Relaxed structures: BiTeBr on GaS

In the stack, the two sheets are strained by up to about 3% to share a cell.

The stack (Bi3Br3Ga8S8Te3), relaxed in r2SCAN+rVV10:
25
Lattice="7.2824 0 0 -3.6412 6.3067 0 0 0 25.6288" pbc="T T F"
S 0 2.102 7.027
S 3.641 2.102 7.026
S -1.82 5.256 7.027
S 1.821 5.255 7.027
Ga -0.001 0 8.077
Ga 3.642 0.001 8.077
Ga -1.821 3.153 8.077
Ga 1.821 3.152 8.077
Ga -0.002 0.002 10.52
Ga 3.644 0.003 10.521
Ga 1.821 3.15 10.523
Ga 5.46 3.152 10.522
S -0.006 2.102 11.57
S 3.643 2.103 11.576
S 1.822 5.248 11.564
S -1.818 5.263 11.558
Br 5.163 0.179 15.01
Br 1.529 2.273 15.007
Br -2.122 4.364 15.019
Bi 0.31 0.17 16.88
Bi 3.952 2.272 16.873
Bi 0.31 4.374 16.88
Te 2.736 0.169 18.666
Te -0.902 2.272 18.665
Te 2.737 4.376 18.665
